Relaxed structures from a DFT study of the 30° Shockley partial in ZnTe (F-43m)

They can include metastable forms and reference structures, such as a clean host or a free molecule. Learned potentials proposed many of the starting structures, and made any amorphous part.

A clean dipole's atoms and cell (144 Te and 144 Zn atoms), relaxed in r2SCAN:
288
Lattice="23.1802 -21.2111 1.0321 21.8721 21.2111 -1.1864 0 0 8.6483" pbc="T T T"
Te 11.877 10.106 -0.562
Zn 14.383 10.982 -0.45
Zn 29.392 11.076 -0.529
Te 29.393 13.696 -0.494
Te 16.93 6.584 -0.387
Zn 26.929 7.531 -0.411
Te 19.411 10.125 -0.381
Te 26.91 10.163 -0.432
Zn 21.907 11.018 -0.377
Te 14.412 13.654 -0.444
Te 21.921 13.666 -0.355
Zn 16.925 14.529 -0.367
Zn 24.42 14.567 -0.386
Zn 24.519 3.981 -0.263
Te 24.455 6.621 -0.348
Zn 19.423 7.472 -0.349
Te 24.459 17.209 -0.313
Zn 19.502 18.089 -0.267
Te 22.053 3.08 -0.238
Zn 22.237 0.439 -0.065
Zn 29.674 0.507 -0.068
Te 27.246 -0.454 -0.049
Zn 14.737 0.342 0.004
Te 24.944 -3.977 0.126
Zn 19.904 -3.095 0.112
Te 17.431 -3.982 0.173
Zn 27.435 -3.107 0.156
Te 30.058 -7.498 0.291
Te 32.582 -3.918 0.281
Te 15.011 -7.513 0.352
Zn 32.565 -6.616 0.378
Zn 12.477 -3.079 0.356
Zn 10.018 -6.625 0.588
Te 10.003 -4.021 0.642
Zn 35.12 -3.143 0.649
Te 40.161 -4.021 0.74
Zn 5.091 -3.089 0.808
Te 35.36 -0.451 0.941
Te 42.815 -0.463 0.899
Te 5.178 -0.442 0.929
Zn 2.733 0.457 1.028
Zn 40.358 0.452 0.954
Te 40.551 3.095 1.174
Zn 5.518 3.969 1.278
Zn 35.691 4.104 1.328
Te 35.678 6.712 1.401
Zn 33.17 0.735 1.541
Zn 8.108 7.459 1.487
Te 10.689 2.97 1.567
Te 33.181 3.293 1.594
Zn 30.655 7.592 1.608
Te 30.653 10.208 1.617
Zn 13.172 3.894 1.723
Te 13.153 6.568 1.676
Te 28.195 6.653 1.746
Te 15.649 10.116 1.722
Zn 25.654 11.045 1.738
Zn 28.155 14.586 1.684
Zn 28.228 4.024 1.822
Te 20.701 6.607 1.822
Zn 15.652 7.45 1.761
Zn 23.186 7.499 1.811
Te 23.165 10.143 1.783
Zn 18.151 10.998 1.777
Te 18.173 13.656 1.795
Te 25.66 13.682 1.765
Zn 20.678 14.547 1.813
Te 18.288 3.07 1.883
Te 25.786 3.088 1.908
Zn 20.767 3.959 1.907
Te 20.727 17.197 1.885
Zn 23.236 18.105 1.862
Zn 11.168 0.297 1.982
Te 23.511 -0.453 2.113
Te 30.973 -0.44 2.122
Zn 18.504 0.429 2.103
Zn 25.971 0.45 2.091
Te 16.056 -0.472 2.173
Te 26.153 -18.105 2.282
Zn 21.188 -17.211 2.307
Te 21.179 -3.978 2.282
Te 28.737 -3.972 2.344
Zn 16.171 -3.106 2.34
Zn 23.66 -3.098 2.271
Te 21.253 -14.566 2.388
Te 28.755 -14.58 2.406
Zn 23.762 -13.682 2.373
Te 23.778 -11.03 2.398
Zn 26.285 -10.16 2.42
Zn 18.787 -10.137 2.432
Te 18.755 -7.501 2.412
Te 26.273 -7.501 2.386
Zn 21.243 -6.621 2.366
Zn 28.778 -6.642 2.439
Zn 31.243 -3.12 2.393
Zn 16.311 -13.643 2.474
Te 31.302 -11.074 2.51
Te 16.292 -11.018 2.51
Zn 13.759 -6.644 2.53
Te 13.72 -4.029 2.485
Zn 33.809 -10.201 2.615
Te 33.823 -7.515 2.563
Zn 11.282 -10.138 2.676
Te 11.27 -7.523 2.721
Zn 36.342 -6.677 2.745
Te 36.392 -4.001 2.813
Zn 8.809 -3.1 2.848
Te 6.305 -3.997 2.945
Zn 38.929 -3.132 2.907
Te 8.86 -0.477 3.088
Te 39.089 -0.468 3.1
Zn 6.439 0.478 3.084
Zn 36.663 0.506 3.127
Zn 44.07 0.452 3.075
Te 1.474 -0.451 3.175
Te 6.777 3.107 3.444
Zn 39.355 4.017 3.351
Te 36.848 3.127 3.462
Zn 9.367 3.914 3.641
Zn 34.429 7.586 3.586
Te 9.354 6.586 3.673
Zn 31.886 4.135 3.776
Te 31.926 6.737 3.754
Zn 11.874 7.432 3.82
Te 11.881 10.117 3.766
Zn 29.392 11.077 3.794
Te 29.392 13.698 3.832
Te 14.51 3.047 3.941
Te 16.934 6.593 3.941
Zn 26.929 7.531 3.912
Te 19.412 10.129 3.943
Te 26.91 10.164 3.891
Zn 14.387 10.987 3.876
Zn 21.908 11.02 3.948
Te 14.414 13.658 3.882
Zn 24.42 14.569 3.938
Te 29.491 3.125 3.99
Zn 16.996 3.938 4.026
Te 24.455 6.621 3.975
Zn 19.427 7.476 3.978
Te 21.921 13.667 3.969
Zn 16.927 14.531 3.958
Te 24.458 17.21 4.008
Te 22.052 3.08 4.084
Zn 24.518 3.981 4.06
Zn 19.503 18.089 4.058
Te 12.357 -0.499 4.311
Te 19.783 -0.455 4.277
Te 27.245 -0.453 4.275
Zn 14.791 0.421 4.324
Zn 22.242 0.44 4.259
Zn 29.673 0.507 4.257
Te 24.943 -3.976 4.449
Zn 19.91 -3.097 4.437
Te 22.403 -18.11 4.46
Zn 24.926 -17.217 4.451
Te 24.999 -14.564 4.531
Te 22.505 -7.501 4.532
Zn 25.001 -6.629 4.537
Te 17.441 -3.989 4.501
Zn 27.434 -3.106 4.479
Te 17.523 -14.559 4.621
Zn 20.025 -13.671 4.559
Zn 27.52 -13.699 4.571
Te 20.029 -11.029 4.589
Te 27.54 -11.036 4.588
Zn 22.528 -10.149 4.56
Te 30.059 -7.506 4.617
Zn 17.497 -6.623 4.579
Te 32.582 -3.92 4.605
Zn 12.458 -3.106 4.637
Zn 30.058 -10.187 4.666
Zn 15.042 -10.143 4.687
Te 15.017 -7.522 4.681
Zn 32.565 -6.618 4.701
Te 12.541 -11.009 4.82
Zn 10.023 -6.642 4.907
Te 10.004 -4.031 4.98
Zn 35.12 -3.144 4.973
Te 40.162 -4.02 5.065
Zn 5.092 -3.09 5.126
Te 42.814 -0.463 5.226
Te 5.184 -0.443 5.237
Te 35.36 -0.452 5.265
Zn 2.738 0.458 5.344
Zn 40.357 0.452 5.28
Zn 10.049 0.299 5.411
Te 40.549 3.095 5.498
Zn 5.533 3.965 5.618
Zn 35.692 4.103 5.652
Te 35.679 6.711 5.726
Te 10.587 2.963 5.81
Zn 8.117 7.441 5.845
Zn 33.171 0.734 5.864
Te 33.182 3.292 5.918
Zn 30.655 7.593 5.932
Te 30.653 10.209 5.941
Te 13.128 6.517 6.002
Te 15.64 10.099 6.047
Zn 28.146 14.581 6.011
Zn 13.136 3.812 6.057
Zn 28.227 4.024 6.146
Te 20.704 6.607 6.147
Te 28.195 6.654 6.07
Zn 15.627 7.427 6.087
Zn 23.188 7.498 6.136
Te 23.164 10.141 6.107
Zn 18.143 10.989 6.102
Zn 25.653 11.04 6.062
Te 18.171 13.65 6.12
Te 25.654 13.676 6.089
Zn 20.677 14.544 6.137
Te 18.296 3.07 6.212
Te 25.785 3.088 6.232
Zn 20.772 3.959 6.233
Te 20.729 17.196 6.209
Zn 23.24 18.105 6.187
Te 23.51 -0.452 6.439
Te 30.973 -0.44 6.446
Zn 18.509 0.427 6.42
Zn 25.97 0.45 6.417
Te 16.061 -0.465 6.488
Te 26.162 -18.105 6.605
Zn 21.185 -17.211 6.632
Te 21.18 -3.977 6.609
Zn 23.661 -3.098 6.596
Te 21.252 -14.566 6.711
Te 28.76 -14.584 6.737
Zn 23.76 -13.681 6.696
Te 23.777 -11.03 6.721
Zn 26.283 -10.158 6.742
Te 18.756 -7.501 6.74
Te 26.273 -7.5 6.708
Zn 21.244 -6.621 6.692
Te 28.736 -3.971 6.666
Zn 16.159 -3.104 6.65
Zn 31.243 -3.121 6.716
Zn 16.312 -13.645 6.799
Te 31.304 -11.084 6.846
Te 16.294 -11.02 6.837
Zn 18.788 -10.137 6.758
Zn 13.756 -6.626 6.844
Zn 28.777 -6.64 6.759
Te 13.705 -4.012 6.801
Zn 33.806 -10.199 6.941
Te 33.822 -7.513 6.888
Zn 11.282 -10.133 7.001
Te 11.27 -7.518 7.05
Zn 36.341 -6.676 7.07
Te 36.391 -4.001 7.138
Zn 8.769 -3.062 7.152
Zn 38.928 -3.132 7.231
Te 6.287 -4.008 7.269
Te 39.088 -0.467 7.425
Zn 6.477 0.39 7.405
Zn 44.077 0.451 7.398
Te 1.484 -0.451 7.497
Te 8.871 -0.509 7.546
Zn 36.662 0.507 7.451
Zn 39.355 4.016 7.676
Te 6.762 3.054 7.78
Te 36.847 3.127 7.786
Zn 34.43 7.586 7.91
Zn 9.354 3.783 7.986
Te 9.362 6.505 8.015
Zn 31.886 4.135 8.1
Te 31.926 6.737 8.078
Zn 11.862 7.42 8.138
Te 14.494 3.008 8.268
Te 29.491 3.125 8.314
Zn 16.969 3.924 8.342
Te 12.341 -0.552 8.507
Te 19.775 -0.453 8.603
Te 22.404 -18.111 8.782
Zn 24.926 -17.217 8.771
Te 17.523 -14.56 8.946
Te 24.996 -14.564 8.854
Zn 20.026 -13.672 8.883
Zn 27.515 -13.694 8.892
Te 20.03 -11.03 8.913
Te 27.538 -11.032 8.91
Zn 22.529 -10.149 8.884
Te 22.507 -7.502 8.857
Zn 17.493 -6.617 8.903
Zn 25.002 -6.63 8.861
Zn 30.053 -10.174 8.985
Zn 15.04 -10.137 9.009
Te 12.541 -11.008 9.142

A clean dipole's atoms and cell (142 Te and 142 Zn atoms), relaxed in r2SCAN:
284
Lattice="22.9986 -21.1352 1.0993 21.8612 21.1352 -1.3645 0 0 8.6483" pbc="T T T"
Zn 29.338 10.929 -0.66
Te 26.845 10.073 -0.56
Zn 14.345 11.05 -0.576
Te 29.323 13.58 -0.609
Te 14.364 13.705 -0.577
Te 24.394 6.566 -0.461
Zn 26.898 7.424 -0.536
Zn 19.392 7.471 -0.461
Te 19.356 10.109 -0.504
Zn 21.865 10.974 -0.501
Te 21.869 13.618 -0.486
Zn 16.88 14.544 -0.5
Zn 24.366 14.487 -0.515
Zn 24.496 3.921 -0.356
Te 24.426 17.132 -0.446
Zn 19.459 18.049 -0.408
Zn 22.159 0.431 -0.154
Te 27.165 -0.456 -0.095
Zn 29.735 0.3 -0.063
Zn 19.804 -3.093 0.075
Zn 27.313 -3.081 0.092
Te 17.31 -3.966 0.178
Te 32.381 -3.834 0.225
Zn 17.369 -6.619 0.292
Zn 32.382 -6.473 0.319
Te 14.87 -7.442 0.473
Zn 34.861 -2.872 0.57
Zn 9.93 -6.644 0.663
Te 39.944 -3.95 0.664
Te 9.976 -4.008 0.769
Zn 12.062 -2.221 0.84
Te 42.644 -0.437 0.806
Zn 40.149 0.472 0.849
Zn 5.058 -3.133 0.873
Te 35.031 -0.224 0.871
Te 5.269 -0.483 1.013
Zn 10.874 -0.077 0.956
Zn 2.786 0.439 1.052
Te 40.403 3.114 1.058
Zn 5.51 3.959 1.216
Zn 35.48 4.03 1.213
Te 10.643 2.765 1.285
Te 35.543 6.665 1.289
Te 33.142 2.937 1.399
Zn 8.096 7.465 1.353
Zn 12.991 3.921 1.545
Te 13.094 6.559 1.543
Zn 30.624 7.385 1.457
Te 30.579 10.045 1.485
Te 28.13 6.546 1.621
Zn 15.597 7.481 1.64
Te 15.594 10.13 1.597
Zn 25.605 10.95 1.61
Te 25.596 13.595 1.636
Zn 28.086 14.456 1.566
Zn 28.244 3.89 1.721
Te 20.638 6.585 1.711
Zn 23.153 7.444 1.698
Te 23.104 10.088 1.659
Zn 18.106 10.998 1.653
Te 18.126 13.642 1.663
Zn 20.631 14.509 1.681
Te 20.7 17.153 1.745
Zn 23.202 18.032 1.729
Te 25.728 3.043 1.816
Te 18.206 3.074 1.773
Zn 20.734 3.947 1.809
Te 15.902 -0.515 1.969
Te 23.391 -0.45 2.032
Zn 18.427 0.443 1.97
Zn 25.919 0.4 2.044
Te 31.075 -0.33 2.12
Te 21.041 -3.957 2.247
Zn 23.55 -3.087 2.216
Te 26.002 -18.053 2.311
Te 26.12 -7.47 2.345
Te 28.587 -3.944 2.276
Zn 31.064 -2.907 2.337
Zn 21.028 -17.153 2.359
Te 21.108 -14.508 2.43
Te 28.586 -14.534 2.389
Zn 23.6 -13.634 2.388
Te 23.627 -10.99 2.401
Zn 26.127 -10.109 2.392
Zn 21.112 -6.604 2.361
Zn 28.628 -6.573 2.378
Zn 16.035 -3.21 2.354
Zn 16.151 -13.59 2.548
Te 31.127 -11.02 2.452
Zn 18.638 -10.115 2.475
Te 18.614 -7.469 2.45
Te 33.626 -7.424 2.505
Te 16.138 -10.937 2.602
Zn 33.61 -10.077 2.556
Zn 13.598 -6.559 2.62
Te 13.506 -3.849 2.562
Zn 11.18 -10.166 2.741
Zn 36.109 -6.493 2.677
Te 36.15 -3.832 2.735
Te 11.158 -7.522 2.802
Zn 38.689 -3.043 2.83
Zn 8.716 -3.162 2.917
Te 6.248 -4.035 3.029
Te 9.065 -0.52 3.042
Te 38.877 -0.402 2.998
Zn 43.906 0.448 2.981
Zn 36.367 0.505 3.058
Te 1.536 -0.454 3.206
Zn 6.558 0.414 3.157
Zn 39.178 4.012 3.236
Te 6.784 3.055 3.368
Te 36.721 3.145 3.351
Zn 9.337 3.847 3.376
Te 9.351 6.512 3.508
Zn 34.296 7.492 3.468
Zn 31.937 3.822 3.586
Te 31.863 6.51 3.604
Te 11.857 10.123 3.638
Zn 11.82 7.471 3.678
Zn 29.331 10.904 3.664
Zn 14.345 11.05 3.748
Te 29.298 13.551 3.715
Te 14.364 13.704 3.747
Te 14.4 3.103 3.771
Te 16.873 6.612 3.821
Zn 26.894 7.416 3.788
Te 19.358 10.112 3.821
Te 26.837 10.063 3.765
Zn 21.867 10.977 3.823
Te 21.872 13.62 3.838
Zn 16.88 14.544 3.824
Zn 24.37 14.49 3.809
Te 29.447 2.998 3.884
Zn 16.955 3.989 3.906
Te 24.39 6.562 3.863
Zn 19.396 7.474 3.864
Te 24.424 17.135 3.881
Zn 19.459 18.049 3.915
Te 21.975 3.064 3.987
Zn 24.494 3.917 3.969
Zn 15.143 0.684 4.11
Te 27.166 -0.455 4.227
Te 19.635 -0.447 4.164
Zn 22.155 0.429 4.175
Zn 29.736 0.301 4.261
Te 24.798 -3.961 4.392
Zn 19.805 -3.087 4.401
Zn 27.314 -3.08 4.415
Te 22.263 -18.042 4.512
Zn 24.76 -17.159 4.482
Te 24.843 -14.516 4.546
Te 22.361 -7.471 4.523
Zn 24.865 -6.597 4.499
Te 17.309 -3.975 4.51
Te 32.38 -3.834 4.549
Zn 19.873 -13.625 4.603
Zn 27.342 -13.634 4.551
Te 19.885 -10.98 4.628
Te 27.38 -10.992 4.559
Zn 22.38 -10.115 4.565
Zn 29.886 -10.104 4.609
Te 29.896 -7.457 4.558
Zn 17.351 -6.632 4.613
Zn 32.382 -6.473 4.644
Te 17.386 -14.477 4.688
Zn 14.88 -10.052 4.774
Te 14.832 -7.38 4.808
Te 12.423 -10.996 4.89
Zn 12.441 -3.706 4.899
Zn 34.861 -2.872 4.894
Zn 9.9 -6.709 4.989
Te 39.944 -3.95 4.988
Te 9.895 -4.067 5.075
Te 42.64 -0.438 5.132
Zn 5.051 -3.114 5.205
Te 35.031 -0.224 5.195
Zn 40.146 0.473 5.175
Te 5.303 -0.468 5.325
Zn 9.723 0.495 5.315
Zn 2.811 0.439 5.37
Te 40.4 3.114 5.385
Zn 5.531 3.957 5.542
Zn 35.48 4.028 5.536
Te 10.567 2.966 5.607
Te 35.544 6.663 5.611
Te 33.142 2.936 5.722
Zn 8.111 7.431 5.682
Zn 30.626 7.39 5.784
Te 30.583 10.052 5.813
Zn 13.084 3.894 5.899
Te 13.083 6.544 5.869
Te 28.132 6.548 5.945
Te 15.592 10.126 5.922
Zn 25.605 10.949 5.935
Zn 28.084 14.453 5.895
Zn 28.245 3.892 6.045
Te 20.638 6.583 6.036
Zn 23.153 7.443 6.023
Zn 15.587 7.477 5.966
Te 23.104 10.087 5.984
Zn 18.104 10.996 5.978
Te 18.125 13.64 5.987
Te 25.595 13.594 5.962
Zn 20.63 14.508 6.005
Te 25.729 3.044 6.141
Te 18.203 3.074 6.095
Zn 20.733 3.946 6.133
Te 20.699 17.152 6.07
Zn 23.2 18.034 6.055
Te 15.869 -0.515 6.295
Zn 18.404 0.442 6.304
Te 23.396 -0.45 6.354
Te 31.074 -0.329 6.444
Zn 25.923 0.4 6.367
Zn 23.551 -3.088 6.539
Te 26.015 -18.052 6.633
Te 21.042 -3.959 6.57
Te 28.586 -3.942 6.6
Zn 21.024 -17.152 6.684
Te 28.591 -14.537 6.712
Zn 23.598 -13.633 6.713
Te 23.626 -10.989 6.726
Zn 26.125 -10.108 6.716
Te 26.12 -7.469 6.67
Zn 21.11 -6.605 6.68
Zn 28.627 -6.569 6.703
Zn 15.993 -3.231 6.651
Zn 31.064 -2.907 6.661
Te 21.106 -14.508 6.756
Te 31.132 -11.042 6.778
Zn 18.64 -10.115 6.798
Te 18.612 -7.469 6.769
Te 33.625 -7.425 6.829
Zn 16.152 -13.594 6.863
Te 16.14 -10.941 6.908
Zn 33.607 -10.078 6.88
Zn 13.605 -6.49 7.026
Zn 36.109 -6.494 7.001
Zn 11.183 -10.15 7.069
Te 11.171 -7.504 7.134
Te 36.149 -3.833 7.059
Te 13.515 -3.8 7.197
Zn 38.688 -3.044 7.154
Te 6.261 -4.037 7.338
Zn 8.733 -3.156 7.3
Te 38.875 -0.403 7.323
Zn 43.91 0.448 7.301
Zn 36.366 0.506 7.383
Te 1.543 -0.453 7.521
Te 9.012 -0.535 7.536
Zn 6.526 0.416 7.527
Zn 39.176 4.018 7.561
Te 6.779 3.054 7.71
Te 36.72 3.146 7.676
Zn 9.336 3.831 7.832
Zn 34.295 7.485 7.791
Zn 31.937 3.817 7.91
Te 9.352 6.502 7.866
Te 31.863 6.504 7.927
Zn 11.819 7.472 8.01
Te 11.856 10.124 7.96
Te 14.404 3.087 8.124
Te 16.87 6.605 8.143
Te 29.446 2.996 8.208
Zn 16.958 3.979 8.231
Te 21.976 3.066 8.311
Zn 15.019 0.621 8.449
Te 19.642 -0.449 8.48
Te 24.796 -3.961 8.717
Te 22.264 -18.043 8.833
Zn 24.761 -17.159 8.8
Te 22.357 -7.47 8.847
Zn 24.863 -6.598 8.823
Te 24.844 -14.517 8.868
Zn 19.87 -13.625 8.928
Zn 27.343 -13.635 8.873
Te 27.38 -10.992 8.881
Zn 22.378 -10.113 8.89
Zn 29.886 -10.102 8.923
Te 29.896 -7.456 8.879
Te 17.381 -14.469 9.014
Te 19.883 -10.98 8.953
Zn 14.894 -10.102 9.093
Te 12.424 -11.005 9.211

A clean dipole's atoms and cell (144 Te and 144 Zn atoms), relaxed in r2SCAN:
288
Lattice="23.1085 -21.2117 0.8891 21.9481 21.2117 -1.0344 0 0 8.6483" pbc="T T T"
Zn 29.434 11.07 -0.483
Zn 26.967 7.527 -0.357
Te 11.919 10.13 -0.441
Te 26.952 10.157 -0.372
Te 29.437 13.686 -0.446
Te 16.981 6.611 -0.294
Te 24.493 6.617 -0.285
Zn 19.476 7.488 -0.27
Te 19.456 10.137 -0.293
Zn 14.427 11.003 -0.345
Zn 21.953 11.024 -0.299
Te 14.454 13.671 -0.331
Te 21.961 13.667 -0.268
Zn 16.969 14.542 -0.263
Zn 24.462 14.565 -0.315
Te 22.08 3.079 -0.183
Zn 17.04 3.957 -0.22
Zn 24.547 3.978 -0.214
Te 24.493 17.2 -0.231
Zn 19.549 18.096 -0.16
Zn 14.754 0.427 -0.054
Te 27.239 -0.462 -0.031
Te 19.762 -0.447 -0.042
Zn 22.234 0.436 -0.049
Zn 29.669 0.501 -0.047
Te 24.922 -3.988 0.112
Zn 19.882 -3.092 0.079
Te 12.31 -0.466 0.052
Zn 12.397 -3.102 0.185
Zn 27.415 -3.117 0.151
Te 30.029 -7.516 0.279
Te 32.557 -3.921 0.273
Zn 9.986 -6.653 0.377
Zn 32.532 -6.618 0.36
Te 9.959 -4.05 0.388
Zn 35.096 -3.137 0.631
Te 40.134 -4.012 0.713
Zn 5.049 -3.091 0.727
Te 42.792 -0.457 0.886
Te 35.345 -0.446 0.932
Zn 40.343 0.463 0.949
Te 5.13 -0.469 0.967
Zn 2.708 0.443 0.964
Te 40.573 3.103 1.207
Zn 5.604 3.89 1.439
Zn 35.713 4.104 1.357
Te 35.712 6.713 1.431
Zn 33.164 0.735 1.564
Te 33.202 3.291 1.641
Zn 8.151 7.43 1.669
Zn 30.691 7.588 1.654
Te 30.696 10.202 1.662
Zn 28.189 14.572 1.739
Te 10.759 3.013 1.784
Te 13.201 6.598 1.793
Te 28.23 6.647 1.799
Te 15.693 10.136 1.825
Zn 25.695 11.038 1.8
Te 25.696 13.668 1.833
Zn 13.24 3.931 1.872
Zn 28.251 4.019 1.866
Te 20.744 6.611 1.898
Zn 15.701 7.476 1.857
Zn 23.23 7.5 1.877
Te 23.206 10.14 1.858
Zn 18.197 11.012 1.868
Te 18.215 13.666 1.896
Zn 20.723 14.553 1.903
Te 8.634 -0.6 1.968
Te 18.328 3.084 1.959
Te 25.808 3.082 1.955
Zn 20.809 3.966 1.968
Te 20.769 17.201 1.989
Zn 23.283 18.105 1.95
Te 23.502 -0.458 2.128
Te 16.03 -0.446 2.123
Te 30.965 -0.444 2.139
Zn 18.495 0.44 2.107
Zn 25.966 0.443 2.112
Te 26.134 -18.126 2.202
Zn 21.144 -17.211 2.202
Zn 10.994 0.362 2.226
Te 21.212 -14.564 2.298
Zn 23.729 -13.693 2.31
Te 23.745 -11.038 2.343
Zn 18.75 -10.131 2.349
Te 18.719 -7.491 2.335
Zn 21.213 -6.622 2.318
Te 13.668 -3.981 2.349
Te 21.153 -3.975 2.251
Te 28.714 -3.983 2.338
Zn 16.134 -3.088 2.265
Zn 23.641 -3.106 2.258
Te 28.739 -14.639 2.404
Zn 16.267 -13.632 2.365
Te 16.251 -11.003 2.403
Zn 26.258 -10.185 2.394
Te 26.246 -7.521 2.361
Zn 28.749 -6.655 2.424
Zn 13.711 -6.611 2.411
Zn 31.22 -3.125 2.387
Te 31.273 -11.096 2.511
Zn 11.247 -10.145 2.534
Te 11.238 -7.53 2.53
Te 33.79 -7.509 2.544
Zn 33.77 -10.193 2.594
Zn 8.732 -3.095 2.59
Zn 36.31 -6.667 2.716
Te 36.365 -3.993 2.794
Te 6.249 -4.027 2.861
Zn 38.904 -3.123 2.881
Te 1.442 -0.453 3.118
Te 39.073 -0.46 3.092
Zn 36.651 0.514 3.12
Zn 44.054 0.456 3.064
Zn 6.602 0.334 3.262
Zn 39.379 4.025 3.384
Te 36.869 3.13 3.491
Te 6.871 3.007 3.618
Zn 34.464 7.583 3.614
Zn 31.908 4.132 3.823
Te 31.961 6.733 3.799
Zn 29.434 11.07 3.841
Zn 9.421 3.838 3.888
Te 9.412 6.536 3.854
Zn 11.91 7.451 3.937
Te 11.919 10.13 3.883
Te 29.437 13.686 3.878
Te 29.511 3.121 4.033
Te 16.981 6.611 4.031
Te 24.493 6.617 4.039
Zn 26.967 7.527 3.967
Te 19.456 10.137 4.031
Te 26.952 10.157 3.952
Zn 14.427 11.003 3.979
Zn 21.953 11.024 4.025
Te 14.454 13.671 3.993
Zn 24.462 14.565 4.009
Te 14.555 3.076 4.062
Te 22.08 3.079 4.141
Zn 17.04 3.957 4.105
Zn 24.547 3.978 4.11
Zn 19.476 7.488 4.054
Te 21.961 13.667 4.057
Zn 16.969 14.542 4.061
Te 24.493 17.2 4.093
Zn 19.549 18.096 4.164
Te 27.239 -0.462 4.293
Te 19.762 -0.447 4.282
Zn 14.754 0.427 4.27
Zn 22.234 0.436 4.275
Zn 29.669 0.501 4.277
Te 22.362 -18.111 4.354
Zn 24.901 -17.234 4.367
Te 17.402 -3.97 4.432
Te 24.922 -3.988 4.436
Zn 19.882 -3.092 4.403
Te 12.31 -0.466 4.376
Te 24.965 -14.578 4.47
Te 17.479 -14.549 4.513
Zn 19.986 -13.669 4.469
Te 19.992 -11.024 4.506
Zn 22.496 -10.155 4.504
Te 22.475 -7.504 4.485
Zn 17.459 -6.61 4.497
Zn 24.976 -6.645 4.512
Zn 12.397 -3.102 4.509
Zn 27.415 -3.117 4.475
Zn 27.497 -13.741 4.558
Te 27.513 -11.069 4.565
Zn 14.999 -10.123 4.575
Te 14.972 -7.492 4.567
Te 30.029 -7.516 4.603
Te 32.557 -3.921 4.598
Te 12.507 -11.011 4.681
Zn 30.023 -10.197 4.656
Zn 9.986 -6.653 4.701
Zn 32.532 -6.618 4.684
Te 9.959 -4.05 4.712
Te 40.134 -4.012 5.037
Zn 35.096 -3.137 4.956
Zn 5.049 -3.091 5.051
Te 42.792 -0.457 5.21
Te 5.13 -0.468 5.291
Te 35.345 -0.446 5.256
Zn 2.708 0.443 5.288
Zn 40.343 0.463 5.273
Te 40.573 3.103 5.531
Zn 35.713 4.104 5.681
Zn 5.604 3.89 5.763
Te 35.712 6.713 5.755
Zn 33.164 0.735 5.889
Te 33.202 3.291 5.965
Zn 8.151 7.43 5.993
Zn 30.691 7.588 5.978
Te 30.696 10.202 5.986
Te 10.758 3.013 6.108
Te 13.201 6.598 6.117
Te 28.23 6.647 6.123
Te 15.693 10.136 6.149
Zn 25.695 11.038 6.124
Zn 28.189 14.572 6.063
Zn 13.24 3.931 6.197
Zn 28.251 4.019 6.191
Te 20.744 6.611 6.222
Zn 15.701 7.476 6.181
Zn 23.23 7.5 6.201
Te 23.206 10.14 6.182
Zn 18.197 11.012 6.192
Te 18.215 13.666 6.22
Te 25.696 13.668 6.157
Zn 20.723 14.553 6.227
Te 8.634 -0.601 6.292
Te 18.328 3.084 6.284
Te 25.808 3.082 6.28
Zn 20.809 3.966 6.293
Te 20.769 17.201 6.313
Zn 23.283 18.105 6.274
Te 16.03 -0.446 6.448
Zn 18.494 0.44 6.431
Zn 25.967 0.443 6.436
Te 26.134 -18.126 6.526
Zn 21.144 -17.211 6.526
Te 23.502 -0.458 6.452
Te 30.965 -0.444 6.464
Te 21.212 -14.564 6.622
Zn 23.729 -13.693 6.634
Zn 21.213 -6.622 6.642
Te 21.153 -3.975 6.575
Zn 16.134 -3.088 6.589
Zn 23.641 -3.106 6.582
Zn 10.995 0.363 6.55
Te 28.739 -14.639 6.728
Zn 16.267 -13.632 6.689
Te 16.251 -11.003 6.727
Te 23.745 -11.038 6.667
Zn 26.258 -10.185 6.718
Zn 18.75 -10.131 6.673
Te 18.719 -7.491 6.659
Te 26.246 -7.521 6.685
Zn 28.749 -6.655 6.748
Zn 13.711 -6.611 6.735
Te 13.668 -3.981 6.673
Te 28.714 -3.983 6.662
Zn 31.22 -3.125 6.712
Te 31.273 -11.096 6.835
Zn 33.77 -10.193 6.918
Zn 11.247 -10.145 6.858
Te 11.237 -7.53 6.854
Te 33.79 -7.509 6.868
Zn 8.733 -3.096 6.914
Zn 36.31 -6.667 7.041
Te 36.365 -3.993 7.118
Te 6.249 -4.028 7.185
Zn 38.904 -3.123 7.206
Te 1.442 -0.453 7.442
Te 39.073 -0.459 7.416
Zn 36.651 0.514 7.445
Zn 44.054 0.456 7.388
Zn 6.602 0.333 7.587
Zn 39.379 4.025 7.709
Te 36.869 3.13 7.816
Te 6.871 3.006 7.942
Zn 34.464 7.583 7.938
Zn 31.908 4.132 8.147
Te 31.961 6.733 8.123
Zn 9.421 3.838 8.212
Te 9.412 6.536 8.178
Zn 11.91 7.45 8.261
Te 14.555 3.076 8.386
Te 29.511 3.121 8.357
Te 22.362 -18.111 8.679
Zn 24.901 -17.234 8.691
Te 24.965 -14.578 8.794
Te 17.479 -14.549 8.837
Zn 19.986 -13.669 8.793
Te 19.992 -11.024 8.831
Zn 22.496 -10.155 8.828
Te 22.475 -7.504 8.809
Zn 17.459 -6.61 8.822
Zn 24.976 -6.645 8.836
Te 17.402 -3.97 8.756
Zn 27.497 -13.741 8.882
Te 27.513 -11.069 8.889
Zn 14.999 -10.123 8.899
Te 14.972 -7.492 8.891
Te 12.507 -11.011 9.005
Zn 30.023 -10.197 8.98
